Relaxed structures: In0.1875Al0.125Ga0.6875As0.5P0.5/In0.1875Al0.125Ga0.6875As0.8125P0.1875 on GaAs(001)

Each layer is strained to the substrate's lattice, and an alloy is one quasirandom cell.

A superlattice of the two layers (Al7As33Ga32In9P15), relaxed in r2SCAN:
96
Lattice="7.9917 0 0 0 7.9917 0 0 0 34.007" pbc="T T T"
Ga 3.974 3.953 0.624
Ga 4.016 0.031 0.68
Ga 0.021 4.012 0.66
In 7.962 7.971 0.692
As 5.98 4.09 2.014
As 2.012 3.982 2.107
P 5.882 7.894 2.094
As 2.092 0.021 2.181
In 5.986 1.972 3.507
Ga 2.062 5.984 3.538
Al 5.923 6.024 3.513
Ga 2.017 2.018 3.583
As 0.001 6.016 4.883
P 3.991 5.997 4.915
As 0.075 1.982 5.045
As 3.932 1.997 5.063
Ga 7.98 4.046 6.346
Ga 4.015 4.089 6.314
Al 0.031 7.944 6.404
Ga 3.968 7.901 6.362
P 5.977 4.107 7.624
P 5.984 7.872 7.646
As 2.025 4.019 7.73
P 2.014 7.956 7.751
In 5.939 2.007 9.03
Ga 2.065 1.954 9.087
Ga 2.015 6.021 9.123
Ga 5.98 5.976 9.069
P 0 5.926 10.373
P 3.997 5.994 10.439
P 3.92 1.979 10.55
As 0.086 2.068 10.491
Ga 3.967 4.025 11.8
Ga 0.039 4.088 11.841
Ga 4.003 7.943 11.825
In 7.978 7.907 11.928
As 5.984 4.111 13.184
As 2.02 4.039 13.302
P 5.85 7.873 13.264
As 2.131 7.956 13.38
In 5.961 1.971 14.648
Ga 2.053 2.014 14.703
Al 5.907 6.027 14.71
Ga 2.094 5.982 14.803
As 0.091 1.911 16.116
As 7.974 6.079 16.062
As 3.928 2.038 16.242
P 4.028 5.962 16.188
Ga 3.984 7.941 17.519
In 7.963 4.004 17.623
Al 4.03 4.055 17.625
Ga 0.033 7.981 17.587
As 5.969 0.016 18.937
As 2.043 7.981 19.006
As 2.102 4.008 19.103
P 5.892 3.987 19.069
Ga 5.958 5.989 20.332
Ga 5.909 2.009 20.401
Al 2.084 1.981 20.459
Ga 2.035 6.017 20.458
As 7.976 1.924 21.732
As 7.948 6.068 21.728
As 4.046 5.996 21.842
P 4.016 2.009 21.862
Ga 4.026 0.037 23.191
Ga 7.946 7.985 23.209
Ga 4.063 3.973 23.255
In 7.923 4.003 23.278
As 2.004 7.919 24.554
As 5.97 0.011 24.659
As 2.098 4.085 24.68
P 5.888 3.986 24.773
In 2.024 1.968 26.14
Ga 5.946 2.007 26.092
Ga 2.039 6.039 26.108
Ga 5.95 5.986 26.076
As 7.978 6.068 27.462
As 7.871 1.926 27.556
As 4.01 6.008 27.576
As 4.102 1.993 27.668
Al 4.054 4.017 29.023
Ga 4.027 7.975 29.029
Ga 7.946 7.977 28.995
In 7.934 4.016 29.061
As 1.989 0.018 30.398
As 2.118 3.974 30.475
P 5.867 4.005 30.516
As 5.989 7.974 30.479
Ga 2.026 6.006 31.803
Al 2.064 1.985 31.886
Ga 5.917 2.041 31.861
Ga 5.945 5.943 31.854
As 7.981 2.084 33.19
As 0.012 5.905 33.158
P 3.999 1.972 33.29
As 3.964 6.011 33.282
